Relaxed structures from a DFT study of an extra O atom in amorphous WN

They can include metastable forms, forms that only their symmetry keeps from distorting, and reference structures, such as a clean host or a free molecule. Many lattices were held, and may come from another functional. Learned potentials proposed many of the starting structures, and made any amorphous part.

A cell of the glass with one added O atom (56 N, 1 O and 56 W atoms), relaxed in r2SCAN:
113
Lattice="10.7631 -0.1921 -0.2054 -0.1986 11.3074 0.1342 -0.212 0.1463 10.7137" pbc="T T T"
N 4.586 7.975 0.046
W 7.733 11.136 0.067
W 0.333 10.507 0.233
W 2.921 -0.011 0.388
W 8.756 8.063 0.443
N 9.779 0.241 0.65
W 6.342 7.067 0.616
N 2.498 6.176 0.707
N 6.876 9.233 0.663
N 7.683 1.714 0.898
W 5.145 4.356 0.882
W 3.048 2.674 0.958
N 8.826 4.198 1.19
W 0.431 1.82 1.314
W 0.712 6.986 1.252
W 5.974 0.796 1.605
N 1.579 3.812 1.638
N -0.187 8.953 1.587
W 3.526 7.699 1.684
N 3.453 9.765 1.761
N 3.95 1.057 1.891
N 6.643 5.455 1.871
W 10.59 4.468 2.046
W 7.265 3.394 2.079
N 1.187 11.249 2.088
W 8.595 0.719 2.551
W 2.886 5.094 2.595
N 9.994 6.352 2.561
W 7.011 9.766 2.562
W 1.61 9.245 2.705
N 10.292 2.43 2.753
W 5.251 6.325 3.142
W 4.531 2.538 3.311
W 7.872 6.622 3.3
W 9.767 8.351 3.344
W 2.455 0.812 3.437
N 8.862 10.145 3.435
N 4.475 8.065 3.535
W 4.42 10.087 3.54
N 7.719 2.167 3.719
W 1.489 3.113 3.739
N 4.581 4.503 3.672
O 8.165 4.561 3.686
N 0.876 7.947 4.249
W 0.477 5.892 4.424
W 6.414 0.661 4.479
N 4.354 0.785 4.517
W 9.479 3.115 4.461
N 2.747 9.531 4.51
N 6.193 9.93 4.523
W 6.468 3.902 4.686
W 2.833 7.417 4.657
N 1.155 0.068 4.823
N 6.476 6.128 4.781
N 8.934 7.216 4.953
W 7.935 8.999 5.045
W 9.705 11.003 5.083
W 3.239 4.629 5.207
N 10.175 1.654 5.595
N 10.17 4.692 5.628
W 1.042 9.449 5.614
N 1.738 3.435 5.83
N 7.893 3.383 5.987
N 2.027 6.063 6.019
W 4.521 2.211 6.122
N 5.044 4.231 6.117
N 7.792 0.354 6.17
W 1.489 1.526 6.169
N 4.357 7.581 6.222
W 5.662 6.081 6.635
W 9.588 6.404 6.681
N 0 8.29 7.009
N 7.778 8.921 7.01
N 3.06 1.002 7.118
W 6.949 1.936 7.085
N 2.296 9.687 7.117
W 0.974 4.867 7.154
W 9.512 0.93 7.338
N 7.65 6.012 7.445
W 3.771 8.677 7.58
W 8.764 3.894 7.677
N 5.041 10.204 7.791
N 10.252 2.75 7.932
W 9.754 9.548 7.878
N 5.28 2.539 8.147
W 7.057 10.499 8.084
N 4.51 5.437 8.337
W 4.53 0.647 8.477
N 10.427 5.189 8.504
N 1.99 3.831 8.568
N 2.444 7.467 8.623
W 7.347 7.788 8.619
W 1.522 10.898 8.562
N 7.958 0.942 8.742
W 0.412 7.343 8.799
N -0.151 0.223 9.014
W 6.385 5.373 9.092
W 0.964 2.173 9.278
W 3.977 3.748 9.342
N 7.786 3.843 9.424
N 8.357 9.453 9.441
N 0.516 9.29 9.46
N 3.218 10.433 9.622
W 3.661 6.566 9.711
N 3.076 1.836 9.84
W 5.181 9.74 9.863
W 6.357 2.569 10.017
W 1.298 4.859 10.202
N 5.646 0.506 10.286
W 9.296 5.042 10.285
N 7.763 6.497 10.279
N 10.029 7.086 10.275
N -0.218 3.293 10.57

A cell of the glass with one added O atom (56 N, 1 O and 56 W atoms), relaxed in r2SCAN:
113
Lattice="10.777 0.154 -0.0332 0.161 11.4438 -0.1716 -0.0337 -0.1687 10.7485" pbc="T T T"
N 3.731 0.231 0.026
W 5.628 0.579 0.116
W 6.228 4.442 0.101
N 3.127 2.969 0.393
W 2.273 11.128 0.508
N 7.976 0.923 0.636
N 0.733 1.159 0.553
W 0.487 5.962 0.61
N 9.683 7.691 0.565
N 5.769 2.501 0.687
O 4.702 9.088 0.668
W 4.748 7.023 0.801
W 7.627 7.424 0.757
W 7.814 10.37 1.015
N 9.339 3.013 1.124
N 2.181 9.186 1.389
N 0.981 4.159 1.523
N 9.902 10.34 1.48
W 9.777 0.948 1.573
N 6.338 5.964 1.686
N 5.918 11.038 1.746
W 7.407 2.499 1.936
W 4.363 3.51 1.898
W 0.291 8.42 1.946
W 1.9 2.353 1.972
N 9.451 5.601 2.046
N 3.745 5.535 2.068
N 7.67 8.683 2.316
W 5.679 9.119 2.39
N 2.407 0.366 2.479
W 2.818 7.478 2.479
N 0.966 6.616 2.619
W 10.295 3.815 2.873
W 7.778 5.225 2.925
N 0.15 1.664 3.102
N 5.508 2.348 3.214
W 2.04 4.8 3.199
W 2.309 10.1 3.309
W 6.594 0.457 3.547
W 9.387 10.488 3.539
N 8.239 3.423 3.639
W 4.993 6.115 3.621
N 4.422 10.076 3.719
N 0.515 9.466 3.77
W 10.307 6.123 3.973
W 9.127 1.548 4.234
N 6.002 7.861 4.261
W 8.114 8.145 4.261
N 7.549 10.141 4.296
W 3.989 3.539 4.64
N 8.275 6.062 4.583
W 1.448 2.003 4.731
N 5.801 4.596 4.675
W 3.977 8.33 4.675
W 6.679 2.697 4.923
N 1.231 5.573 4.943
N 2.08 11.339 4.96
W 4.018 0.01 5.325
W 10.479 8.601 5.297
N 5.833 0.934 5.447
N 3.309 1.929 5.522
N 10.364 1.968 5.863
W 0.1 4.015 5.877
N 4.623 6.537 5.864
W 7.729 11.404 5.869
N 2.444 7.881 5.95
W 2.782 5.681 6.094
W 10.306 11.313 6.167
W 2.257 9.845 6.348
W 6.281 7.769 6.425
W 9.02 6.213 6.453
W 5.389 4.582 6.692
N 9.203 4.216 6.844
N 6.757 9.778 6.806
N 6.788 3.111 6.867
N 6.934 5.897 6.953
N 10.394 7.559 7.107
W 8.839 2.303 7.232
W 2.446 2.9 7.153
W 8.659 9.024 7.238
W 4.964 10.489 7.269
N 1.46 4.598 7.362
N 1.065 10.945 7.515
W 3.852 7.615 7.625
N 7.425 0.935 7.87
N 4.236 3.106 8.038
N 3.461 9.612 7.954
N 4.162 5.563 8.07
W 0.403 9.068 8.147
N 7.273 7.902 8.403
N 1.628 1.792 8.513
W 6.022 2.272 8.517
W 0.736 6.064 8.495
N 1.884 7.688 8.594
N 4.945 0.583 8.721
W 6.089 6.185 8.864
N 9.602 2.127 9.112
W 0.267 0.418 9.319
W 9.035 7.016 9.252
W 8.379 0.252 9.497
W 3.379 1.74 9.456
N 7.344 3.15 9.536
N 4.654 7.501 9.533
W 3.793 4.298 9.714
N 10.26 5.195 9.695
N 6.913 10.492 9.836
W 6.249 8.614 10.003
N 0.979 9.965 9.972
N 2.16 5.555 10.125
N 7.715 5.589 10.13
W 8.989 3.744 10.23
W 9.879 9.353 10.274
W 2.015 7.626 10.569

A cell of the glass after its guest was taken out (56 N and 56 W atoms), relaxed in r2SCAN:
112
Lattice="10.777 0.154 -0.0332 0.161 11.4438 -0.1716 -0.0337 -0.1687 10.7485" pbc="T T T"
N 3.732 0.2 0.026
W 6.233 4.424 0.112
W 5.644 0.55 0.169
N 3.093 2.959 0.367
N 0.707 1.192 0.537
W 2.253 11.167 0.513
N 7.971 0.935 0.586
N 5.756 2.484 0.642
W 0.477 5.969 0.62
N 9.655 7.681 0.586
W 7.584 7.448 0.661
W 4.757 6.977 0.803
W 7.793 10.368 0.974
N 9.334 3.012 1.12
N 2.21 9.209 1.372
W 9.752 0.924 1.536
N 1.006 4.177 1.525
N 9.893 10.325 1.502
N 6.395 5.936 1.636
N 5.788 10.795 1.659
W 7.387 2.455 1.918
W 4.358 3.462 1.883
W 1.847 2.359 1.956
N 3.735 5.476 1.987
N 9.542 5.607 2.047
W 0.304 8.405 1.971
N 7.598 8.634 2.259
N 2.408 0.347 2.494
W 2.902 7.515 2.497
W 5.606 8.964 2.461
N 1.039 6.636 2.643
W 10.324 3.823 2.875
W 7.832 5.223 2.89
N 0.136 1.647 3.082
N 5.498 2.343 3.202
W 2.074 4.822 3.207
W 2.323 10.08 3.326
W 5.113 5.994 3.425
W 6.537 0.414 3.475
W 9.371 10.445 3.532
N 8.247 3.404 3.603
N 0.517 9.452 3.795
N 4.407 10.014 3.791
W 10.337 6.137 3.973
W 9.121 1.521 4.173
W 8.08 8.111 4.213
N 5.994 7.764 4.3
N 7.528 10.116 4.277
W 4.026 3.59 4.637
N 8.289 6.062 4.566
W 1.463 1.996 4.701
N 5.813 4.636 4.714
W 3.992 8.188 4.687
W 6.7 2.687 4.904
N 1.26 5.618 4.967
N 2.105 11.327 4.972
W 4.025 0.019 5.334
W 10.443 8.599 5.324
N 5.823 0.937 5.394
N 3.326 1.956 5.472
N 10.371 1.938 5.802
W 7.701 11.414 5.803
W 0.155 4.03 5.86
N 2.413 7.883 6.014
N 4.557 6.682 6.104
W 2.734 5.774 6.201
W 10.301 11.309 6.155
W 9.021 6.154 6.44
W 2.258 9.829 6.368
W 6.27 7.81 6.505
W 5.351 4.67 6.719
N 6.754 3.131 6.821
N 9.237 4.184 6.791
N 6.757 9.804 6.802
N 6.944 5.905 6.987
W 2.484 2.897 7.149
W 8.874 2.256 7.191
N 10.288 7.542 7.192
W 8.662 9.099 7.217
W 4.962 10.535 7.29
N 1.49 4.545 7.418
N 1.038 10.932 7.504
N 7.425 0.954 7.818
W 3.814 7.72 7.793
N 3.423 9.72 7.998
N 4.252 3.152 8.053
N 4.177 5.631 8.195
W 0.366 9.077 8.169
N 7.385 7.899 8.411
N 1.643 1.77 8.478
W 6.053 2.319 8.466
W 0.809 6.049 8.529
N 1.863 7.739 8.62
N 4.984 0.632 8.768
W 6.072 6.258 8.913
N 9.589 2.152 9.091
W 9.13 6.997 9.221
W 0.271 0.442 9.307
W 8.396 0.248 9.438
W 3.375 1.722 9.448
N 7.336 3.165 9.532
N 10.279 5.173 9.698
W 3.793 4.277 9.758
N 4.458 7.7 9.783
W 6.214 8.667 9.825
N 6.92 10.503 9.797
N 0.963 10.001 9.975
N 2.176 5.56 10.139
N 7.731 5.601 10.096
W 8.991 3.75 10.229
W 9.906 9.32 10.318
W 2.059 7.647 10.586

A cell of the glass after its guest was taken out (56 N and 56 W atoms), relaxed in r2SCAN:
112
Lattice="10.777 0.154 -0.0332 0.161 11.4438 -0.1716 -0.0337 -0.1687 10.7485" pbc="T T T"
N 3.766 0.227 0.018
W 6.337 4.436 0.106
W 5.69 0.548 0.16
N 3.12 2.97 0.396
W 2.299 11.107 0.493
N 8 0.871 0.552
N 0.767 1.116 0.58
N 5.838 2.494 0.571
W 0.442 5.951 0.628
W 7.558 7.548 0.621
N 9.635 7.65 0.617
W 4.735 7.069 0.811
W 7.759 10.328 0.957
N 9.403 2.943 1.149
N 2.169 9.187 1.423
N 1.02 4.141 1.546
N 9.879 10.289 1.501
W 9.773 0.879 1.562
N 6.387 5.994 1.622
N 5.811 10.829 1.699
W 4.417 3.457 1.844
W 7.449 2.44 1.864
N 3.717 5.455 1.911
W 1.886 2.323 2.029
N 9.553 5.57 2.03
W 0.255 8.38 2.014
N 7.566 8.654 2.28
N 2.446 0.3 2.463
W 2.887 7.505 2.51
W 5.573 8.97 2.472
N 1.039 6.606 2.615
W 7.842 5.207 2.806
W 10.348 3.784 2.896
N 0.161 1.605 3.121
N 5.544 2.341 3.164
W 2.092 4.82 3.208
W 5.072 5.969 3.364
W 2.317 10.08 3.357
W 6.596 0.431 3.481
W 9.355 10.455 3.538
N 8.255 3.398 3.564
N 0.509 9.452 3.816
N 4.391 10.001 3.81
W 10.334 6.128 3.954
W 8.063 8.122 4.213
W 9.15 1.545 4.253
N 5.962 7.729 4.268
N 7.521 10.142 4.298
W 4.028 3.522 4.516
N 8.276 6.061 4.497
W 1.477 2.032 4.737
N 5.774 4.628 4.68
W 3.97 8.168 4.699
W 6.708 2.711 4.893
N 1.254 5.667 4.971
N 2.117 11.346 4.969
W 4.039 0.025 5.343
W 10.401 8.594 5.314
N 5.822 0.96 5.368
N 3.335 1.953 5.502
N 10.408 1.857 5.877
W 0.169 4.06 5.871
W 7.671 11.438 5.858
N 2.42 7.904 6.049
N 4.52 6.692 6.167
W 10.262 11.233 6.171
W 2.673 5.835 6.254
W 8.991 6.141 6.381
W 6.25 7.853 6.427
W 2.256 9.84 6.37
W 5.266 4.711 6.693
N 6.698 3.148 6.794
N 9.22 4.192 6.752
N 6.93 5.953 6.843
N 6.73 9.833 6.797
W 8.793 2.283 7.074
W 2.486 2.861 7.19
N 10.167 7.532 7.219
W 8.611 9.107 7.228
W 4.951 10.579 7.322
N 1.522 4.516 7.447
N 1.037 10.918 7.502
N 7.419 1.021 7.867
W 3.817 7.753 7.904
N 3.394 9.77 7.99
N 4.234 3.243 8.093
W 0.317 9.051 8.147
N 4.27 5.737 8.357
N 7.371 7.925 8.4
N 1.691 1.716 8.514
W 6.076 2.446 8.496
W 0.821 6.024 8.574
N 1.831 7.726 8.567
N 5.018 0.726 8.757
W 6.276 6.188 8.762
N 9.703 1.983 8.991
W 9.139 6.978 9.212
W 0.336 0.325 9.348
W 8.425 0.146 9.422
W 3.415 1.764 9.488
N 7.496 3.288 9.465
N 10.18 5.118 9.731
W 3.859 4.34 9.822
W 5.974 8.62 9.76
N 6.869 10.427 9.778
N 4.093 8.091 10.01
N 1.017 9.877 9.984
W 9.22 3.451 10.131
N 7.642 5.773 10.129
N 2.156 5.595 10.154
W 9.924 9.259 10.324
W 2.043 7.722 10.551

A cell of the glass after its guest was taken out (56 N and 56 W atoms), relaxed in r2SCAN:
112
Lattice="10.777 0.154 -0.0332 0.161 11.4438 -0.1716 -0.0337 -0.1687 10.7485" pbc="T T T"
N 3.704 0.176 -0.007
W 5.593 0.539 0.088
W 6.201 4.398 0.118
N 3.068 2.974 0.344
N 8.045 1.11 0.471
N 0.714 1.229 0.52
W 2.231 11.174 0.48
W 0.632 5.984 0.555
N 9.842 7.631 0.572
N 5.722 2.456 0.654
W 4.821 7.044 0.758
W 7.917 10.63 0.971
N 9.354 3.083 1.119
W 8.076 6.856 1.312
N 2.212 9.238 1.363
W 9.767 0.978 1.542
N 1.012 4.219 1.523
N 9.982 10.379 1.474
N 5.872 10.819 1.625
N 6.205 5.807 1.725
N 7.495 8.694 1.791
W 7.391 2.417 1.909
W 4.316 3.465 1.876
W 1.845 2.367 1.979
N 3.637 5.499 1.981
W 0.329 8.447 1.963
N 9.329 5.483 2.154
W 2.853 7.504 2.401
N 2.372 0.357 2.466
W 5.549 8.943 2.462
N 0.94 6.621 2.579
W 10.362 3.828 2.84
N 0.126 1.678 3.133
N 5.479 2.325 3.195
W 2.028 4.846 3.243
W 7.551 5.135 3.161
W 2.329 10.119 3.311
W 4.965 5.983 3.45
W 6.528 0.401 3.485
W 9.36 10.449 3.496
N 8.275 3.298 3.621
N 4.404 10.054 3.739
N 0.532 9.487 3.77
W 8.005 8.046 3.88
W 10.238 6.169 3.97
W 9.135 1.49 4.232
N 5.96 7.767 4.247
N 7.522 10.027 4.176
W 4.044 3.538 4.582
W 3.958 8.226 4.64
N 5.849 4.633 4.675
N 8.241 6.133 4.659
W 1.443 2.029 4.768
W 6.694 2.694 4.908
N 1.192 5.695 4.952
N 2.134 11.348 4.956
W 4.056 0.021 5.33
W 10.441 8.666 5.286
N 5.842 0.957 5.399
N 3.326 1.954 5.497
N 10.368 1.894 5.848
W 7.636 11.302 5.768
W 0.118 4.111 5.878
N 4.534 6.652 6.036
N 2.4 7.93 5.966
W 2.666 5.85 6.209
W 10.195 11.212 6.197
W 6.273 7.765 6.414
W 2.279 9.863 6.36
W 8.995 6.298 6.53
W 5.319 4.666 6.694
N 6.772 3.14 6.82
N 9.217 4.238 6.78
N 6.804 9.686 6.789
N 6.908 5.946 7.018
W 8.799 2.278 7.139
N 10.389 7.66 7.055
W 2.439 2.899 7.162
W 5.002 10.509 7.275
N 1.493 4.576 7.4
W 8.635 8.952 7.507
N 1.041 10.978 7.47
N 7.385 0.924 7.764
W 3.897 7.731 7.76
N 4.231 3.155 8.039
N 3.456 9.718 7.967
W 0.403 9.106 8.141
N 4.188 5.66 8.211
W 6.041 2.316 8.447
W 0.732 6.138 8.444
N 1.618 1.781 8.474
N 1.913 7.745 8.556
N 4.961 0.617 8.74
N 7.288 7.857 8.678
W 6.046 6.266 8.947
N 9.593 2.127 9.015
W 0.281 0.429 9.3
W 8.389 0.246 9.386
W 3.362 1.725 9.439
W 9 6.944 9.426
N 7.322 3.155 9.53
W 3.803 4.28 9.749
N 10.341 5.139 9.712
N 4.829 7.798 9.658
N 6.921 10.488 9.826
N 0.995 9.96 9.955
N 2.206 5.627 10.088
W 9.028 3.723 10.191
N 7.769 5.487 10.265
W 9.879 9.359 10.283
W 2.061 7.736 10.524
W 6.671 8.53 10.458

A cell of the glass with one added O atom (56 N, 1 O and 56 W atoms), relaxed in r2SCAN:
113
Lattice="10.777 0.154 -0.0332 0.161 11.4438 -0.1716 -0.0337 -0.1687 10.7485" pbc="T T T"
O 7.901 8.562 -0.142
N 3.781 0.242 0.052
W 5.692 0.58 0.111
W 6.269 4.467 0.144
N 3.09 2.99 0.372
W 0.632 5.941 0.527
W 2.292 11.169 0.479
N 7.978 0.846 0.558
N 0.715 1.176 0.57
N 5.818 2.519 0.607
N 9.923 7.578 0.579
W 4.887 7.171 0.831
W 7.728 10.318 0.904
N 9.338 2.961 1.135
W 8.1 7.003 1.306
N 2.292 9.225 1.37
N 0.977 4.191 1.495
N 9.839 10.28 1.474
W 9.749 0.877 1.551
N 6.24 5.89 1.718
N 5.862 10.888 1.71
W 7.408 2.412 1.919
W 4.346 3.479 1.859
W 1.835 2.367 1.997
N 3.64 5.485 1.95
W 0.379 8.455 2.033
N 9.245 5.536 2.127
N 7.644 8.683 2.252
W 2.855 7.469 2.399
W 5.623 8.975 2.438
N 2.368 0.37 2.479
N 0.908 6.596 2.535
W 10.323 3.811 2.824
N 0.092 1.674 3.11
W 7.535 5.167 3.132
N 5.483 2.337 3.172
W 2.033 4.832 3.23
W 2.321 10.117 3.307
W 4.957 5.993 3.442
W 6.592 0.426 3.501
W 9.342 10.446 3.518
N 8.271 3.319 3.593
N 4.368 9.996 3.734
N 0.506 9.518 3.812
W 10.251 6.127 3.969
W 8.022 8.06 4.145
W 9.159 1.519 4.284
N 5.93 7.76 4.26
N 7.508 10.111 4.275
W 4.017 3.531 4.536
W 3.936 8.202 4.641
N 5.819 4.623 4.653
N 8.248 6.062 4.68
W 1.468 1.986 4.754
W 6.703 2.7 4.908
N 1.207 5.695 4.947
N 2.137 11.345 4.962
W 4.071 0.008 5.311
W 10.405 8.594 5.295
N 5.834 0.959 5.382
N 3.347 1.927 5.472
N 10.449 1.862 5.877
W 0.163 4.083 5.887
W 7.663 11.384 5.857
N 2.443 7.913 6.007
N 4.525 6.66 6.093
W 2.666 5.838 6.205
W 10.253 11.23 6.159
W 2.278 9.848 6.342
W 9.03 6.14 6.51
W 6.241 7.802 6.482
W 5.268 4.674 6.664
N 6.724 3.134 6.816
N 9.236 4.178 6.77
N 6.743 9.786 6.793
N 6.925 5.91 6.882
W 8.754 2.262 7.014
W 2.493 2.866 7.149
N 10.223 7.599 7.195
W 8.627 9.107 7.242
W 4.969 10.567 7.313
N 1.552 4.544 7.41
N 1.067 10.965 7.459
N 7.421 1.005 7.863
W 3.869 7.758 7.871
N 3.402 9.765 7.956
N 4.252 3.201 8.072
W 0.358 9.114 8.108
N 4.277 5.713 8.313
N 7.369 7.855 8.358
N 1.683 1.75 8.481
W 6.1 2.44 8.511
W 0.75 6.09 8.464
N 1.837 7.746 8.476
N 5.005 0.723 8.754
W 6.259 6.152 8.806
N 9.726 1.962 8.96
W 0.374 0.343 9.326
W 9.104 6.932 9.287
W 8.426 0.132 9.402
W 3.392 1.758 9.477
N 7.49 3.338 9.559
W 5.962 8.614 9.709
N 6.865 10.461 9.725
W 3.875 4.322 9.785
N 10.194 5.11 9.767
N 4.108 8.141 9.968
N 1.056 9.878 9.974
W 9.25 3.401 10.095
N 2.202 5.656 10.073
N 7.569 5.894 10.295
W 9.995 9.266 10.296
W 2.139 7.832 10.47

A cell of the glass after its guest was taken out (56 N and 56 W atoms), relaxed in r2SCAN:
112
Lattice="10.777 0.154 -0.0332 0.161 11.4438 -0.1716 -0.0337 -0.1687 10.7485" pbc="T T T"
N 3.786 0.241 0.046
W 5.719 0.531 0.112
W 6.284 4.446 0.112
N 3.097 2.987 0.368
N 7.992 0.837 0.519
W 0.625 5.942 0.531
W 2.301 11.171 0.488
N 0.726 1.184 0.571
N 5.821 2.491 0.562
N 9.899 7.582 0.574
W 4.92 7.117 0.826
W 7.802 10.288 0.92
N 9.338 2.959 1.122
W 8.042 7.143 1.191
N 2.31 9.223 1.369
W 9.758 0.872 1.532
N 0.978 4.185 1.483
N 9.853 10.279 1.547
N 6.279 5.894 1.708
N 5.843 10.86 1.664
W 4.362 3.478 1.845
W 7.407 2.395 1.875
N 3.65 5.487 1.944
W 1.841 2.372 2.001
N 9.217 5.584 2.061
W 0.406 8.466 2.111
N 7.601 8.717 2.264
W 2.868 7.465 2.406
W 5.62 9.005 2.397
N 2.376 0.372 2.492
N 0.914 6.594 2.53
W 10.299 3.821 2.806
N 0.094 1.681 3.1
N 5.493 2.332 3.147
W 7.593 5.16 3.064
W 2.037 4.822 3.214
W 2.331 10.12 3.32
W 4.979 5.992 3.441
W 6.594 0.408 3.484
N 8.245 3.313 3.567
W 9.363 10.47 3.557
N 4.389 9.994 3.732
N 0.516 9.539 3.866
W 10.25 6.122 3.952
W 8.041 8.095 4.152
W 9.163 1.556 4.287
N 5.952 7.758 4.287
N 7.522 10.124 4.293
W 4.006 3.532 4.531
N 8.245 6.065 4.636
W 3.939 8.198 4.639
N 5.803 4.609 4.656
W 1.468 1.981 4.752
W 6.688 2.684 4.895
N 1.2 5.674 4.93
N 2.138 11.342 4.98
W 4.06 -0.006 5.323
W 10.398 8.594 5.324
N 5.827 0.945 5.367
N 3.342 1.926 5.473
N 10.449 1.873 5.883
W 0.142 4.07 5.874
W 7.663 11.392 5.874
N 2.425 7.908 5.994
N 4.511 6.658 6.094
W 2.657 5.832 6.187
W 10.246 11.245 6.188
W 6.223 7.823 6.446
W 2.265 9.84 6.364
W 9.008 6.144 6.466
W 5.261 4.69 6.674
N 6.705 3.134 6.8
N 9.212 4.188 6.771
N 6.718 9.783 6.803
N 6.915 5.948 6.875
W 8.751 2.273 7.026
W 2.488 2.884 7.147
N 10.18 7.579 7.225
W 8.595 9.083 7.239
W 4.954 10.563 7.322
N 1.521 4.553 7.403
N 1.067 10.962 7.476
N 7.429 1.016 7.881
W 3.837 7.734 7.859
N 3.395 9.75 7.972
N 4.242 3.214 8.069
W 0.299 9.129 8.141
N 4.277 5.725 8.319
N 1.689 1.757 8.481
W 6.087 2.444 8.5
W 0.759 6.108 8.482
N 1.809 7.773 8.473
N 7.403 7.885 8.501
N 5.024 0.712 8.757
W 6.269 6.157 8.81
N 9.718 1.966 8.97
W 0.378 0.355 9.338
W 9.099 6.965 9.294
W 8.456 0.072 9.369
W 3.402 1.756 9.476
N 7.496 3.337 9.497
W 3.879 4.332 9.783
N 10.214 5.115 9.775
W 5.967 8.569 9.821
N 6.922 10.37 9.764
N 4.087 8.091 9.957
N 1.051 9.893 9.981
W 9.24 3.425 10.092
N 2.198 5.662 10.071
N 7.593 5.863 10.28
W 10.023 9.216 10.408
W 2.136 7.854 10.464

A cell of the glass with one added O atom (56 N, 1 O and 56 W atoms), relaxed in r2SCAN:
113
Lattice="10.855 -0.295 0.011 -0.2928 10.752 -0.0325 0.0084 -0.0346 11.2535" pbc="T T T"
W 1.801 2.933 0.094
W 8.267 7.682 0.104
N 1.17 10.336 0.321
N 6.888 9.141 0.383
W 4.725 3.665 0.545
N 6.121 2.069 0.793
W 5.436 7.999 0.967
W 10.244 9.214 1.042
N 0.231 2.05 1.082
N 0.635 7.359 1.103
N 3.41 2.113 1.184
N 8.622 3.03 1.348
W 1.053 5.354 1.334
W 6.458 0.126 1.384
W 6.44 5.649 1.359
N 3.523 7.454 1.425
N 8.394 5.885 1.494
W 9.238 1.093 1.848
N 8.602 8.396 2.121
N 5.317 4.263 2.401
W 9.88 6.902 2.444
W 1.936 7.936 2.508
W 9.474 4.27 2.601
W 3.634 5.661 2.572
W 7.029 2.618 2.712
W 3.749 0.811 2.839
W 0.869 2.902 2.821
N 6.088 7.749 2.815
N 3.138 9.625 2.848
N 1.728 1.017 2.93
N 2.131 4.475 2.877
N 0.187 9.091 2.91
N 5.875 0.93 3.192
W 5.194 9.563 3.411
W 0.09 0.22 3.738
N 7.936 4.22 3.905
W 7.57 8.229 3.923
W 1.012 5.886 4.045
W 7.92 0.499 4.17
N 10.686 3.756 4.154
N 4.656 5.914 4.341
N 9.017 9.566 4.449
N 3.92 2.688 4.55
W 5.275 3.986 4.463
N 1.717 7.887 4.58
W 2.203 1.552 4.881
W 10.525 8.045 4.863
W 2.866 9.528 4.854
N 6.466 9.692 5.014
W 8.739 5.809 5.145
W 3.326 6.772 5.377
W 10.289 2.273 5.528
W 7.648 2.852 5.495
N 7.309 7.035 5.52
N 0.56 0.85 5.683
N 2.073 5.241 5.666
N 10.649 6.133 5.789
N 6.305 4.363 6.144
N 8.649 1.132 6.202
W 3.24 3.782 6.205
W 9.624 10.195 6.231
N 9.162 4.098 6.343
W 5.1 9.42 6.386
N 3.274 10.375 6.532
N 6.146 1.855 6.587
W 0.509 4.552 6.684
O 2.876 1.932 6.839
N 0.215 9.182 6.865
W 6.208 6.208 6.981
N 4.18 5.729 7.05
N 2.345 7.763 7.183
N 0.041 2.68 7.548
W 7.254 0.43 7.635
W 4.661 0.94 7.602
N 8.407 9.639 7.692
W 0.46 7.269 7.84
N 5.459 8.174 7.838
N 9.303 7.304 7.948
W 6.553 3.382 7.967
N 2.206 3.996 8.004
W 1.968 9.621 8.059
W 8.541 5.382 8.162
N 10.675 5.005 8.453
W 7.544 7.899 8.549
W 3.68 7.066 8.601
W 1.684 1.995 8.655
W 4.173 4.362 8.69
N 0.675 0.173 8.798
W 10.064 9.032 8.892
N 8.309 3.578 9.036
N 3.267 0.42 9.107
N 4.978 2.551 9.052
W 4.552 9.503 9.318
W 10.259 3.048 9.398
N 6.646 10.259 9.363
W 1.555 5.144 9.569
N 2.719 8.667 9.686
N 9.317 1.383 9.86
W 6.135 5.892 9.878
N 8.123 6.299 9.861
W 5.979 1.158 10.066
N 4.88 7.491 10.24
W 1.24 7.602 10.373
N 3.228 4.119 10.514
N 10.195 7.997 10.587
W 0.158 0.929 10.71
W 8.439 -0.213 10.831
W 7.882 2.668 10.804
N 0.248 4.409 10.94
W 2.979 0.547 11.087
N 6.584 4.282 11.073
W 3.671 6.054 11.176
N 4.612 10.536 11.188
